Relaxed structures from a DFT study of Si on Ga's site at the I2 stacking fault on (0001) in GaN (P63mc)

They can include metastable forms and reference structures, such as a clean host or a free molecule. Learned potentials proposed many of the starting structures, and made any amorphous part.

A guest at one site (Ga119N120Si, charge +1), relaxed in r2SCAN:
240
Lattice="9.551 -5.5143 0 0 11.0286 0 -1.5918 -0.9191 25.9299" pbc="T T T"
Ga 4.776 -2.757 -0.002
Ga 7.96 -2.759 -0.002
Ga 0.001 0 -0.002
Ga 6.367 0 -0.002
Ga 7.959 2.756 -0.002
Ga 0.001 5.514 -0.002
Ga 3.184 5.513 -0.002
Ga 6.367 5.514 -0.002
Ga 1.592 8.271 -0.002
N 4.776 -2.756 1.959
N 7.961 -2.76 1.959
N 0.002 0 1.961
N 3.184 -0.002 1.952
N 6.366 0 1.961
N 1.591 2.757 1.952
N 4.777 2.757 1.952
N 7.958 2.755 1.959
N 0.003 5.513 1.959
N 3.184 5.512 1.961
N 6.365 5.513 1.959
N 1.591 8.273 1.959
Ga 6.368 -3.677 2.589
Ga 1.595 -0.918 2.59
Ga 4.773 -0.918 2.59
Ga 7.96 -0.92 2.586
Ga 0.003 1.839 2.59
Ga 3.184 1.837 2.566
Ga 6.365 1.839 2.59
Ga 1.592 4.592 2.59
Ga 4.776 4.592 2.59
Ga 7.959 4.594 2.586
Ga 0 7.352 2.589
Ga 3.184 7.352 2.586
N 7.959 -0.92 4.545
N 3.184 1.837 4.525
N 7.96 4.595 4.545
N 3.184 7.352 4.545
N 6.368 -3.677 4.551
N 1.601 -0.912 4.559
N 4.767 -0.912 4.559
N 0.011 1.841 4.559
N 6.357 1.841 4.559
N 1.594 4.583 4.559
N 4.774 4.583 4.559
N 0 7.352 4.551
Ga 4.774 -2.756 5.178
Ga 7.962 -2.757 5.178
Ga -0.003 -0.003 5.177
Ga 3.184 0.02 5.172
Ga 6.371 -0.002 5.177
Ga 1.61 2.746 5.172
Ga 4.758 2.746 5.172
Ga 7.957 2.757 5.178
Ga 0.001 5.511 5.178
Ga 3.184 5.517 5.177
Ga 6.367 5.511 5.178
Ga 1.594 8.273 5.178
N 7.984 -2.765 7.135
N 4.77 -2.733 7.135
N -0.006 -0.004 7.131
N 6.374 -0.004 7.131
N 7.935 2.749 7.135
N 0.019 5.496 7.135
N 3.184 5.521 7.131
N 6.349 5.496 7.135
N 1.598 8.296 7.135
N 3.184 0.155 7.183
N 1.727 2.679 7.183
N 4.641 2.679 7.183
Ga 6.368 -3.677 7.772
Ga 1.58 -0.901 7.782
Ga 4.788 -0.901 7.782
Ga 7.968 -0.925 7.778
Ga 0.01 1.818 7.782
Si 3.184 1.838 7.772
Ga 6.358 1.818 7.782
Ga 1.614 4.596 7.782
Ga 4.754 4.596 7.782
Ga 7.951 4.59 7.778
Ga 0 7.352 7.772
Ga 3.184 7.362 7.778
N 3.184 1.837 9.557
N 6.368 -3.677 9.718
N 1.591 -0.915 9.721
N 4.777 -0.915 9.721
N 7.961 -0.921 9.724
N 0.003 1.834 9.721
N 6.364 1.834 9.721
N 1.596 4.593 9.721
N 4.772 4.593 9.721
N 7.958 4.594 9.724
N 0 7.352 9.718
N 3.184 7.354 9.724
Ga 3.184 -0.008 10.345
Ga 1.586 2.76 10.345
Ga 4.782 2.76 10.345
Ga 4.777 -2.759 10.368
Ga 7.958 -2.759 10.368
Ga -0.005 -0.004 10.374
Ga 6.373 -0.004 10.374
Ga 7.961 2.756 10.368
Ga 0 5.515 10.368
Ga 3.184 5.52 10.374
Ga 6.368 5.515 10.368
Ga 1.591 8.27 10.368
N 4.777 -2.754 12.313
N 7.962 -2.761 12.313
N -0.002 -0.002 12.316
N 3.184 0.014 12.286
N 6.37 -0.002 12.316
N 1.605 2.749 12.286
N 4.763 2.749 12.286
N 7.957 2.754 12.313
N 0.004 5.513 12.313
N 3.184 5.516 12.316
N 6.364 5.513 12.313
N 1.591 8.275 12.313
Ga 7.956 -4.598 12.966
Ga 3.184 -1.832 12.954
Ga 6.371 -1.84 12.966
Ga 1.59 0.917 12.957
Ga 4.777 0.917 12.957
Ga 7.962 0.916 12.966
Ga 0.006 3.672 12.954
Ga 3.184 3.677 12.957
Ga 6.362 3.672 12.954
Ga 1.592 6.436 12.966
Ga 4.776 6.436 12.966
Ga -0.003 9.188 12.966
N 7.958 -4.597 14.911
N 3.184 -1.833 14.902
N 6.369 -1.839 14.911
N 1.593 0.919 14.903
N 4.775 0.919 14.903
N 7.961 0.917 14.911
N 0.005 3.673 14.902
N 3.184 3.674 14.903
N 6.363 3.673 14.902
N 1.593 6.434 14.911
N 4.775 6.434 14.911
N -0.002 9.189 14.911
Ga 6.368 -3.677 15.562
Ga 1.591 -0.919 15.558
Ga 4.777 -0.919 15.558
Ga 7.963 -0.922 15.558
Ga 0 1.836 15.558
Ga 3.184 1.837 15.557
Ga 6.367 1.836 15.558
Ga 1.593 4.595 15.558
Ga 4.774 4.595 15.558
Ga 7.956 4.592 15.558
Ga 0 7.352 15.562
Ga 3.184 7.356 15.558
N 6.368 -3.677 17.509
N 1.592 -0.919 17.506
N 4.776 -0.919 17.506
N 7.961 -0.921 17.506
N 0.001 1.837 17.506
N 3.184 1.837 17.505
N 6.367 1.837 17.506
N 1.593 4.594 17.506
N 4.775 4.594 17.506
N 7.958 4.594 17.506
N 0 7.352 17.509
N 3.184 7.354 17.506
Ga 7.959 -4.597 18.151
Ga 3.184 -1.838 18.152
Ga 6.368 -1.838 18.151
Ga 1.592 0.918 18.151
Ga 4.776 0.918 18.151
Ga 7.959 0.918 18.151
Ga 0.001 3.675 18.152
Ga 3.184 3.675 18.151
Ga 6.367 3.675 18.152
Ga 1.593 6.433 18.151
Ga 4.775 6.433 18.151
Ga 0 9.19 18.151
N 7.96 -4.596 20.103
N 3.184 -1.839 20.103
N 6.368 -1.839 20.102
N 1.592 0.918 20.102
N 4.776 0.918 20.102
N 7.959 0.918 20.103
N 0 3.675 20.103
N 3.184 3.675 20.102
N 6.367 3.675 20.103
N 1.592 6.433 20.102
N 4.776 6.432 20.103
N 0 9.19 20.103
Ga 6.367 -3.677 20.743
Ga 1.592 -0.92 20.744
Ga 4.776 -0.92 20.744
Ga 7.959 -0.92 20.744
Ga 0 1.837 20.744
Ga 3.184 1.837 20.744
Ga 6.368 1.837 20.744
Ga 1.592 4.595 20.744
Ga 4.776 4.595 20.744
Ga 7.959 4.594 20.743
Ga 0 7.351 20.743
Ga 3.184 7.352 20.744
N 6.367 -3.677 22.698
N 1.592 -0.92 22.698
N 4.776 -0.92 22.698
N 7.959 -0.92 22.698
N 0 1.837 22.698
N 3.184 1.837 22.698
N 6.368 1.838 22.699
N 1.592 4.595 22.698
N 4.776 4.595 22.699
N 7.959 4.594 22.698
N 0 7.351 22.698
N 3.184 7.351 22.698
Ga 7.959 -4.596 23.334
Ga 3.185 -1.839 23.335
Ga 6.368 -1.839 23.336
Ga 1.592 0.918 23.334
Ga 4.776 0.918 23.335
Ga 7.96 0.918 23.336
Ga 0 3.676 23.335
Ga 3.184 3.676 23.335
Ga 6.368 3.675 23.337
Ga 1.592 6.433 23.336
Ga 4.776 6.433 23.336
Ga 0 9.189 23.334
N 7.959 -4.597 25.292
N 3.185 -1.839 25.292
N 6.368 -1.839 25.295
N 1.592 0.918 25.292
N 4.776 0.918 25.292
N 7.96 0.918 25.294
N 0.001 3.676 25.292
N 3.184 3.676 25.292
N 6.368 3.675 25.295
N 1.592 6.433 25.295
N 4.776 6.433 25.294
N -0.001 9.19 25.292
Ga 1.592 -0.921 25.922
Ga -0.001 1.838 25.922
Ga 3.185 1.838 25.922

A guest at one site (Ga119N120Si, charge +1), relaxed in r2SCAN:
240
Lattice="9.551 -5.5143 0 0 11.0286 0 -1.5918 -0.9191 25.9299" pbc="T T T"
Ga 7.957 -2.757 -0.001
Ga 6.372 -0.003 0.004
Ga 9.55 0.001 -0.001
Ga 7.961 2.757 -0.001
Ga 3.183 5.52 0.003
Ga 6.368 5.516 -0.001
Ga 9.546 5.512 0.004
Ga 1.591 8.27 -0.001
Ga 4.776 8.27 -0.001
N 4.775 -2.755 1.942
N 7.961 -2.758 1.942
N -0.002 -0.001 1.943
N 3.183 0.013 1.917
N 6.368 -0.001 1.943
N 1.602 2.751 1.917
N 4.764 2.751 1.917
N 7.957 2.756 1.942
N 0.001 5.513 1.942
N 3.183 5.516 1.943
N 6.365 5.513 1.942
N 1.591 8.274 1.942
Ga 6.367 -3.676 2.592
Ga 1.593 -0.916 2.586
Ga 4.774 -0.916 2.586
Ga 7.96 -0.92 2.593
Ga 0.003 1.838 2.586
Ga 3.183 1.838 2.594
Ga 6.364 1.838 2.586
Ga 1.593 4.593 2.586
Ga 4.773 4.593 2.586
Ga 7.957 4.594 2.593
Ga 0 7.353 2.592
Ga 3.183 7.354 2.593
N 6.367 -3.676 4.537
N 1.594 -0.917 4.531
N 4.772 -0.917 4.531
N 7.958 -0.919 4.537
N 0.002 1.84 4.531
N 3.183 1.838 4.534
N 6.364 1.84 4.531
N 1.592 4.592 4.531
N 4.775 4.592 4.531
N 7.959 4.596 4.537
N 0 7.353 4.537
N 3.183 7.352 4.537
Ga 4.775 -2.756 5.183
Ga 7.96 -2.757 5.183
Ga 0.001 0.001 5.181
Ga 3.183 0 5.185
Ga 6.366 0.001 5.181
Ga 1.591 2.757 5.185
Ga 4.775 2.757 5.185
Ga 7.958 2.757 5.183
Ga 0 5.514 5.183
Ga 3.183 5.513 5.181
Ga 6.366 5.514 5.183
Ga 1.592 8.273 5.183
N 4.775 -2.756 7.131
N 7.959 -2.757 7.131
N 0 0 7.129
N 3.183 0.001 7.132
N 6.366 0 7.129
N 1.592 2.757 7.132
N 4.775 2.757 7.132
N 7.958 2.757 7.131
N 0 5.514 7.131
N 3.183 5.514 7.129
N 6.366 5.514 7.131
N 1.591 8.272 7.131
Ga 6.367 -3.676 7.775
Ga 1.591 -0.919 7.776
Ga 4.775 -0.919 7.776
Ga 7.959 -0.919 7.775
Ga 0 1.838 7.776
Ga 3.183 1.838 7.777
Ga 6.367 1.838 7.777
Ga 1.592 4.596 7.776
Ga 4.775 4.596 7.777
Ga 7.959 4.595 7.775
Ga 0 7.353 7.775
Ga 3.183 7.353 7.775
N 6.367 -3.676 9.727
N 1.591 -0.919 9.727
N 4.775 -0.919 9.727
N 7.959 -0.919 9.726
N 0 1.838 9.727
N 3.183 1.838 9.728
N 6.367 1.838 9.728
N 1.591 4.596 9.727
N 4.775 4.596 9.728
N 7.959 4.596 9.726
N -0.001 7.353 9.727
N 3.183 7.353 9.726
Ga 4.775 -2.757 10.366
Ga 7.959 -2.757 10.366
Ga -0.001 0 10.366
Ga 3.183 0 10.367
Ga 6.367 0 10.367
Ga 1.591 2.758 10.367
Ga 4.775 2.758 10.367
Ga 7.959 2.757 10.366
Ga -0.001 5.515 10.366
Ga 3.183 5.515 10.367
Ga 6.367 5.514 10.366
Ga 1.591 8.271 10.366
N 4.776 -2.757 12.323
N 7.959 -2.757 12.323
N -0.001 0 12.323
N 3.183 0 12.323
N 6.367 0 12.323
N 1.591 2.758 12.323
N 4.775 2.757 12.324
N 7.958 2.757 12.323
N 0 5.515 12.323
N 3.183 5.515 12.323
N 6.366 5.514 12.323
N 1.591 8.272 12.323
Ga 7.958 -4.595 12.961
Ga 3.184 -1.838 12.961
Ga 6.367 -1.838 12.963
Ga 1.591 0.919 12.96
Ga 4.775 0.919 12.961
Ga 7.959 0.919 12.962
Ga -0.001 3.677 12.961
Ga 3.183 3.677 12.961
Ga 6.367 3.676 12.963
Ga 1.591 6.434 12.963
Ga 4.775 6.434 12.962
Ga -0.001 9.191 12.961
N 7.958 -4.596 14.92
N 3.184 -1.838 14.92
N 6.367 -1.838 14.923
N 1.591 0.919 14.92
N 4.776 0.919 14.92
N 7.959 0.919 14.922
N 0 3.677 14.92
N 3.183 3.677 14.92
N 6.367 3.676 14.923
N 1.591 6.434 14.923
N 4.775 6.434 14.922
N -0.001 9.191 14.92
Ga 6.367 -3.677 15.558
Ga 1.591 -0.921 15.553
Ga 4.774 -0.919 15.558
Ga 7.959 -0.919 15.558
Ga -0.002 1.839 15.553
Ga 3.185 1.839 15.553
Ga 6.366 1.838 15.558
Ga 1.591 4.595 15.558
Ga 4.774 4.595 15.558
Ga 7.959 4.596 15.558
Ga -0.001 7.353 15.558
Ga 3.184 7.353 15.558
N 6.368 -3.678 17.519
N 1.591 -0.92 17.512
N 4.773 -0.918 17.521
N 7.961 -0.919 17.519
N -0.002 1.839 17.512
N 3.184 1.839 17.512
N 6.365 1.837 17.519
N 1.591 4.594 17.521
N 4.773 4.595 17.519
N 7.96 4.596 17.521
N -0.001 7.355 17.519
N 3.184 7.355 17.519
Ga 7.961 -4.594 18.15
Ga 3.181 -1.836 18.15
Ga 6.367 -1.838 18.146
Ga 1.591 0.919 18.126
Ga 4.772 0.921 18.149
Ga 7.959 0.919 18.148
Ga 0 3.674 18.15
Ga 3.183 3.673 18.15
Ga 6.366 3.676 18.146
Ga 1.591 6.434 18.146
Ga 4.775 6.434 18.148
Ga 0.002 9.192 18.15
N 7.97 -4.591 20.119
N 3.174 -1.83 20.119
N 6.367 -1.838 20.105
N 1.591 0.919 20.085
N 4.764 0.923 20.119
N 7.959 0.919 20.11
N 0.002 3.665 20.119
N 3.181 3.665 20.119
N 6.367 3.676 20.105
N 1.591 6.433 20.105
N 4.775 6.434 20.11
N 0.008 9.198 20.119
Ga 6.369 -3.675 20.737
Ga 1.591 -0.899 20.732
Ga 4.778 -0.921 20.736
Ga 7.959 -0.921 20.737
Ga 0.017 1.828 20.732
Ga 3.166 1.828 20.733
Ga 6.364 1.839 20.737
Ga 1.591 4.599 20.736
Ga 4.774 4.593 20.737
Ga 7.956 4.594 20.736
Ga 0.001 7.354 20.737
Ga 3.181 7.354 20.737
N 6.391 -3.683 22.694
N 4.781 -0.922 22.691
N 7.977 -0.937 22.694
N 1.591 -0.763 22.743
N 0.134 1.76 22.743
N 3.048 1.76 22.743
N 6.342 1.831 22.694
N 1.591 4.602 22.691
N 4.757 4.578 22.694
N 7.953 4.592 22.691
N 0.006 7.377 22.694
N 3.177 7.377 22.694
Ga 7.969 -4.614 23.342
Ga 3.195 -1.82 23.342
Ga 6.375 -1.843 23.337
Si 1.591 0.919 23.332
Ga 4.765 0.9 23.342
Ga 7.959 0.919 23.331
Ga 0.021 3.677 23.342
Ga 3.162 3.677 23.342
Ga 6.358 3.671 23.337
Ga 1.591 6.443 23.337
Ga 4.775 6.433 23.331
Ga -0.012 9.209 23.342
N 1.591 0.919 25.117
N 7.962 -4.597 25.279
N 3.184 -1.834 25.279
N 6.368 -1.839 25.282
N 4.772 0.917 25.279
N 7.959 0.919 25.278
N 0.003 3.675 25.279
N 3.18 3.675 25.279
N 6.366 3.676 25.282
N 1.591 6.435 25.282
N 4.775 6.433 25.278
N -0.001 9.194 25.279
Ga 1.591 -0.926 25.907
Ga -0.006 1.842 25.907
Ga 3.189 1.842 25.907

A guest at one site (Ga119N120Si, charge +1), relaxed in r2SCAN:
240
Lattice="9.551 -5.5143 0 0 11.0286 0 -1.5918 -0.9191 25.9299" pbc="T T T"
Ga 4.767 -2.752 -0.001
Ga 7.948 -2.775 0.004
Ga 3.174 0.019 0.004
Ga 1.603 2.739 0.004
Ga 4.784 2.762 -0.001
Ga 7.981 2.757 0.004
Ga 0 5.505 -0.001
Ga 6.378 5.534 0.004
Ga 1.57 8.271 0.004
N 0 0 1.779
N 4.774 -2.756 1.944
N 7.959 -2.761 1.942
N 3.181 0.002 1.942
N 6.368 0 1.94
N 1.592 2.753 1.941
N 4.777 2.758 1.944
N 7.963 2.759 1.942
N 0 5.513 1.944
N 3.184 5.514 1.94
N 6.371 5.517 1.942
N 1.588 8.273 1.941
Ga 6.363 -3.673 2.595
Ga 1.598 -0.922 2.569
Ga 4.777 -0.919 2.591
Ga 7.959 -0.917 2.591
Ga 0 1.845 2.569
Ga 3.189 1.841 2.595
Ga 6.366 1.837 2.591
Ga 1.593 4.597 2.591
Ga 4.774 4.595 2.591
Ga 7.953 4.592 2.569
Ga 0 7.347 2.595
Ga 3.185 7.351 2.591
N 6.367 -3.675 4.535
N 1.581 -0.913 4.509
N 4.774 -0.918 4.534
N 7.96 -0.921 4.534
N 0 1.826 4.509
N 3.185 1.839 4.535
N 6.369 1.839 4.534
N 1.592 4.593 4.534
N 4.778 4.596 4.534
N 7.97 4.602 4.509
N 0 7.351 4.535
N 3.182 7.354 4.534
Ga 4.774 -2.756 5.185
Ga 7.961 -2.76 5.178
Ga 0 0 5.186
Ga 3.181 0 5.178
Ga 6.368 0 5.184
Ga 1.591 2.755 5.178
Ga 4.777 2.758 5.185
Ga 7.961 2.76 5.178
Ga 0 5.513 5.185
Ga 3.184 5.514 5.184
Ga 6.37 5.515 5.178
Ga 1.59 8.274 5.178
N 4.776 -2.757 7.129
N 7.962 -2.759 7.123
N 0 0 7.126
N 3.181 -0.002 7.123
N 6.368 0 7.129
N 1.589 2.756 7.123
N 4.775 2.757 7.129
N 7.959 2.76 7.123
N 0 5.515 7.129
N 3.184 5.514 7.129
N 6.37 5.513 7.123
N 1.592 8.275 7.123
Ga 6.369 -3.677 7.773
Ga 1.592 -0.919 7.778
Ga 4.775 -0.919 7.775
Ga 7.96 -0.92 7.775
Ga 0 1.838 7.777
Ga 3.183 1.837 7.773
Ga 6.368 1.839 7.775
Ga 1.592 4.594 7.775
Ga 4.777 4.596 7.775
Ga 7.959 4.595 7.777
Ga 0 7.354 7.773
Ga 3.183 7.353 7.775
N 6.368 -3.676 9.722
N 1.592 -0.919 9.724
N 4.775 -0.918 9.723
N 7.959 -0.92 9.723
N 0 1.838 9.724
N 3.183 1.838 9.722
N 6.368 1.839 9.723
N 1.592 4.594 9.723
N 4.777 4.596 9.723
N 7.96 4.596 9.724
N 0 7.353 9.722
N 3.183 7.353 9.723
Ga 4.776 -2.757 10.366
Ga 7.959 -2.757 10.367
Ga 0 0 10.368
Ga 3.184 0 10.367
Ga 6.368 0 10.366
Ga 1.592 2.757 10.367
Ga 4.776 2.757 10.366
Ga 7.96 2.757 10.367
Ga 0 5.514 10.366
Ga 3.184 5.514 10.366
Ga 6.368 5.515 10.367
Ga 1.592 8.271 10.367
N 4.776 -2.757 12.319
N 7.959 -2.757 12.32
N 0 0 12.321
N 3.184 0 12.32
N 6.367 0 12.319
N 1.592 2.757 12.32
N 4.776 2.757 12.319
N 7.96 2.757 12.32
N 0 5.515 12.319
N 3.184 5.514 12.319
N 6.368 5.515 12.32
N 1.592 8.271 12.32
Ga 7.959 -4.595 12.962
Ga 3.184 -1.838 12.962
Ga 6.367 -1.838 12.962
Ga 1.592 0.919 12.962
Ga 4.776 0.919 12.962
Ga 7.959 0.919 12.962
Ga 0 3.677 12.962
Ga 3.184 3.676 12.962
Ga 6.367 3.676 12.962
Ga 1.592 6.433 12.962
Ga 4.775 6.434 12.962
Ga 0 9.19 12.962
N 7.959 -4.595 14.919
N 3.184 -1.838 14.918
N 6.367 -1.838 14.918
N 1.592 0.919 14.918
N 4.775 0.919 14.918
N 7.959 0.919 14.918
N 0 3.677 14.918
N 3.184 3.676 14.918
N 6.367 3.676 14.918
N 1.592 6.433 14.918
N 4.775 6.434 14.918
N 0 9.19 14.919
Ga 6.367 -3.676 15.557
Ga 1.593 -0.919 15.557
Ga 4.776 -0.919 15.559
Ga 7.959 -0.919 15.559
Ga 0.001 1.839 15.557
Ga 3.184 1.838 15.559
Ga 6.368 1.838 15.557
Ga 1.592 4.595 15.559
Ga 4.775 4.596 15.557
Ga 7.959 4.595 15.557
Ga 0 7.352 15.557
Ga 3.184 7.352 15.559
N 6.366 -3.676 17.514
N 1.593 -0.918 17.515
N 4.776 -0.919 17.516
N 7.959 -0.919 17.517
N 0.001 1.838 17.515
N 3.184 1.838 17.518
N 6.368 1.837 17.514
N 1.592 4.595 17.516
N 4.775 4.596 17.514
N 7.959 4.595 17.515
N 0 7.352 17.515
N 3.184 7.352 17.518
Ga 7.959 -4.593 18.144
Ga 3.183 -1.837 18.15
Ga 6.367 -1.839 18.15
Ga 4.776 0.919 18.15
Ga 0.001 3.676 18.15
Ga 3.184 3.677 18.15
Ga 6.366 3.675 18.144
Ga 1.591 6.433 18.15
Ga 0.002 9.19 18.144
Ga 1.591 0.919 18.15
Ga 7.959 0.92 18.15
Ga 4.776 6.433 18.15
N 7.959 -4.593 20.104
N 3.182 -1.836 20.111
N 6.367 -1.84 20.111
N 1.59 0.918 20.113
N 4.778 0.92 20.111
N 7.959 0.921 20.113
N 0.001 3.674 20.111
N 3.185 3.678 20.111
N 6.366 3.676 20.104
N 1.59 6.434 20.111
N 4.777 6.433 20.113
N 0.001 9.19 20.104
Ga 6.37 -3.678 20.742
Ga 1.589 -0.92 20.741
Ga 4.776 -0.919 20.741
Ga 7.959 -0.919 20.738
Ga -0.002 1.837 20.741
Ga 3.184 1.839 20.738
Ga 6.368 1.841 20.742
Ga 1.592 4.595 20.741
Ga 4.778 4.594 20.742
Ga 7.959 4.595 20.718
Ga 0 7.355 20.742
Ga 3.183 7.353 20.738
N 6.376 -3.684 22.711
N 1.581 -0.923 22.711
N 4.776 -0.919 22.703
N 7.959 -0.919 22.697
N -0.009 1.831 22.711
N 3.184 1.838 22.697
N 6.37 1.85 22.711
N 1.592 4.595 22.703
N 4.786 4.592 22.711
N 7.959 4.595 22.677
N -0.002 7.364 22.711
N 3.184 7.353 22.697
Ga 7.959 -4.615 23.324
Ga 3.181 -1.839 23.329
Ga 6.369 -1.84 23.329
Ga 1.595 0.921 23.328
Ga 4.776 0.922 23.329
Ga 7.959 0.916 23.328
Ga -0.002 3.674 23.329
Ga 3.186 3.676 23.329
Ga 6.385 3.687 23.324
Ga 1.591 6.436 23.329
Ga 4.772 6.435 23.328
Ga -0.017 9.201 23.324
N 7.959 -4.751 25.335
N 6.374 -1.863 25.286
N 3.159 -1.831 25.286
N 1.598 0.922 25.283
N 4.794 0.937 25.286
N 7.959 0.913 25.283
N -0.006 3.652 25.286
N 3.208 3.683 25.286
N 6.502 3.754 25.335
N 4.77 6.437 25.283
N 1.574 6.451 25.286
N -0.135 9.269 25.335
Si -1.592 -0.919 25.924
Ga 4.776 -0.919 25.923
Ga 1.592 4.595 25.923
